Relaxed crystal structures

Cu2InAlSe4 (I-4), relaxed in r2SCAN:
{"group": "I-4", "cell": {"a": 5.697, "c": 11.364}, "sites": [["Cu", "2a", 0, 0, 0], ["Cu", "2c", 0, 0.5, 0.25], ["In", "2b", 0, 0, 0.5], ["Al", "2d", 0, 0.5, 0.75], ["Se", "8g", 0.2337, 0.2368, 0.8681]]}

Cs2InAlSe4 (C2/c), relaxed in r2SCAN:
{"group": "C2/c", "cell": {"a": 11.436, "b": 11.408, "c": 17.04, "beta": 99.88}, "sites": [["Cs", "8f", 0.4576, 0.307, 0.1026], ["Cs", "8f", 0.2858, 0.0634, 0.393], ["In", "8f", 0.1072, 0.1901, 0.1704], ["Al", "8f", 0.1405, 0.4369, 0.3328], ["Se", "4e", 0, 0.0454, 0.25], ["Se", "4e", 0, 0.5595, 0.25], ["Se", "8f", 0.223, 0.0629, 0.0805], ["Se", "8f", 0.2589, 0.3228, 0.2587], ["Se", "8f", 0.0472, 0.3193, 0.4223]]}

CsInO2 (Pbca), relaxed in r2SCAN:
{"group": "Pbca", "cell": {"a": 6.14, "b": 12.332, "c": 17.837}, "sites": [["Cs", "8c", 0.7523, 0.0125, 0.0631], ["Cs", "8c", 0.8067, 0.2624, 0.1857], ["In", "8c", 0.2552, 0.0064, 0.1883], ["In", "8c", 0.2933, 0.261, 0.0635], ["O", "8c", 0.6, 0.2934, 0.0225], ["O", "8c", 0.1649, 0.4067, 0.0999], ["O", "8c", 0.4365, 0.9751, 0.2831], ["O", "8c", 0.3176, 0.1638, 0.1566]]}

KInSe2 (Pbca), relaxed in r2SCAN:
{"group": "Pbca", "cell": {"a": 7.199, "b": 14.48, "c": 20.059}, "sites": [["K", "8c", 0.745, 0.0411, 0.0624], ["K", "8c", 0.8297, 0.2774, 0.1827], ["In", "8c", 0.2814, 0.0078, 0.188], ["In", "8c", 0.3036, 0.2619, 0.0648], ["Se", "8c", 0.5898, 0.3398, 0.0081], ["Se", "8c", 0.099, 0.4062, 0.0904], ["Se", "8c", 0.4347, 0.964, 0.301], ["Se", "8c", 0.4144, 0.1734, 0.1698]]}

Cs2AgIn3Te6 (C2/c), relaxed in r2SCAN:
{"group": "C2/c", "cell": {"a": 12.732, "b": 12.744, "c": 24.474, "beta": 97.48}, "sites": [["Cs", "8f", 0.4161, 0.1905, 0.4217], ["Cs", "8f", 0.1696, 0.9348, 0.4216], ["Ag", "8f", 0.2483, 0.3128, 0.2499], ["In", "4e", 0, 0.0662, 0.25], ["In", "4e", 0, 0.5592, 0.25], ["In", "8f", 0.0324, 0.3126, 0.3779], ["In", "8f", 0.2817, 0.5629, 0.3774], ["Te", "8f", 0.1515, 0.1793, 0.3191], ["Te", "8f", 0.9012, 0.9306, 0.3184], ["Te", "8f", 0.1326, 0.6952, 0.3183], ["Te", "8f", 0.8836, 0.4459, 0.3192], ["Te", "8f", 0.1873, 0.4255, 0.4477], ["Te", "8f", 0.9119, 0.2002, 0.4475]]}

Cs2AgIn2GaTe6 (C2/c), relaxed in r2SCAN:
{"group": "C2/c", "cell": {"a": 12.635, "b": 12.656, "c": 24.068, "beta": 97.61}, "sites": [["Cs", "8f", 0.4111, 0.1952, 0.4199], ["Cs", "8f", 0.1743, 0.9308, 0.4199], ["Ag", "8f", 0.2501, 0.3132, 0.25], ["Ga", "4e", 0, 0.067, 0.25], ["Ga", "4e", 0, 0.5592, 0.25], ["In", "8f", 0.032, 0.313, 0.3754], ["In", "8f", 0.2815, 0.5635, 0.3755], ["Te", "8f", 0.1454, 0.1741, 0.315], ["Te", "8f", 0.907, 0.9372, 0.3149], ["Te", "8f", 0.1254, 0.6894, 0.3148], ["Te", "8f", 0.8878, 0.4519, 0.3151], ["Te", "8f", 0.1925, 0.4206, 0.4467], ["Te", "8f", 0.907, 0.2061, 0.4466]]}

CsAgIn2Te4 (C2/c), relaxed in r2SCAN:
{"group": "C2/c", "cell": {"a": 12.804, "b": 12.844, "c": 30.753, "beta": 95.9}, "sites": [["Cs", "8f", 0.5536, 0.1943, 0.4378], ["Cs", "8f", 0.7894, 0.9314, 0.4375], ["Ag", "8f", 0.6381, 0.3135, 0.3072], ["Ag", "8f", 0.1405, 0.3123, 0.3082], ["In", "8f", 0.8906, 0.0661, 0.301], ["In", "8f", 0.8845, 0.5596, 0.3004], ["In", "8f", 0.9129, 0.3124, 0.4044], ["In", "8f", 0.6636, 0.5631, 0.4039], ["Te", "4e", 0, 0.1997, 0.25], ["Te", "4e", 0, 0.6919, 0.25], ["Te", "8f", 0.7537, 0.93, 0.2509], ["Te", "8f", 0.7716, 0.1778, 0.3573], ["Te", "8f", 0.0151, 0.9333, 0.3578], ["Te", "8f", 0.7896, 0.6925, 0.3578], ["Te", "8f", 0.0302, 0.4481, 0.3574], ["Te", "8f", 0.7857, 0.4225, 0.459], ["Te", "8f", 0.0676, 0.203, 0.4589]]}

CsRbAgIn3Te6 (C2/c), relaxed in r2SCAN:
{"group": "C2/c", "cell": {"a": 12.738, "b": 12.72, "c": 24.035, "beta": 97.64}, "sites": [["Cs", "8f", 0.4171, 0.1896, 0.4203], ["Rb", "8f", 0.1751, 0.9288, 0.4193], ["Ag", "8f", 0.2487, 0.312, 0.2543], ["In", "4e", 0, 0.0674, 0.25], ["In", "4e", 0, 0.5593, 0.25], ["In", "8f", 0.0306, 0.314, 0.3816], ["In", "8f", 0.2812, 0.5657, 0.3794], ["Te", "8f", 0.1496, 0.1776, 0.3232], ["Te", "8f", 0.9037, 0.9331, 0.3212], ["Te", "8f", 0.1339, 0.6973, 0.3175], ["Te", "8f", 0.882, 0.444, 0.3187], ["Te", "8f", 0.1866, 0.4295, 0.4511], ["Te", "8f", 0.9025, 0.2086, 0.4515]]}

RbAgIn2Te4 (C2/c), relaxed in r2SCAN:
{"group": "C2/c", "cell": {"a": 12.775, "b": 12.807, "c": 29.822, "beta": 95.98}, "sites": [["Rb", "8f", 0.5566, 0.1992, 0.4357], ["Rb", "8f", 0.7842, 0.9279, 0.4355], ["Ag", "8f", 0.6383, 0.3142, 0.3101], ["Ag", "8f", 0.141, 0.3136, 0.311], ["In", "8f", 0.8907, 0.067, 0.3021], ["In", "8f", 0.8846, 0.5605, 0.3016], ["In", "8f", 0.9133, 0.3131, 0.4099], ["In", "8f", 0.6646, 0.5643, 0.4096], ["Te", "4e", 0, 0.202, 0.25], ["Te", "4e", 0, 0.6939, 0.25], ["Te", "8f", 0.7539, 0.9297, 0.2508], ["Te", "8f", 0.7728, 0.1771, 0.3611], ["Te", "8f", 0.0146, 0.9355, 0.3617], ["Te", "8f", 0.7912, 0.6926, 0.3615], ["Te", "8f", 0.0296, 0.45, 0.3613], ["Te", "8f", 0.7787, 0.4158, 0.4654], ["Te", "8f", 0.0759, 0.212, 0.4654]]}

Cs2Rb2Ag2In5GaTe12 (C2/c), relaxed in r2SCAN:
{"group": "C2/c", "cell": {"a": 12.674, "b": 12.665, "c": 23.901, "beta": 98}, "sites": [["Cs", "8f", 0.4212, 0.1859, 0.4206], ["Rb", "8f", 0.1776, 0.9251, 0.4174], ["Ag", "8f", 0.2495, 0.3101, 0.2547], ["In", "4e", 0, 0.0659, 0.25], ["Ga", "4e", 0, 0.5571, 0.25], ["In", "8f", 0.0301, 0.3153, 0.3803], ["In", "8f", 0.2792, 0.5647, 0.3782], ["Te", "8f", 0.1506, 0.1755, 0.3243], ["Te", "8f", 0.9057, 0.9315, 0.3225], ["Te", "8f", 0.1279, 0.6894, 0.3126], ["Te", "8f", 0.8865, 0.4475, 0.3136], ["Te", "8f", 0.1857, 0.4309, 0.4516], ["Te", "8f", 0.8969, 0.2135, 0.4494]]}

CsAgIn2Te4 (P3121), relaxed in r2SCAN:
{"group": "P3_121", "cell": {"a": 7.575, "c": 18.185}, "sites": [["Cs", "3b", 0.5423, 0, "5/6"], ["Ag", "3a", 0.2656, 0, "1/3"], ["In", "6c", 0.9065, 0.3838, 0.4121], ["Te", "6c", 0.5376, 0.0095, 0.4413], ["Te", "6c", 0.1557, 0.3038, 0.3172]]}
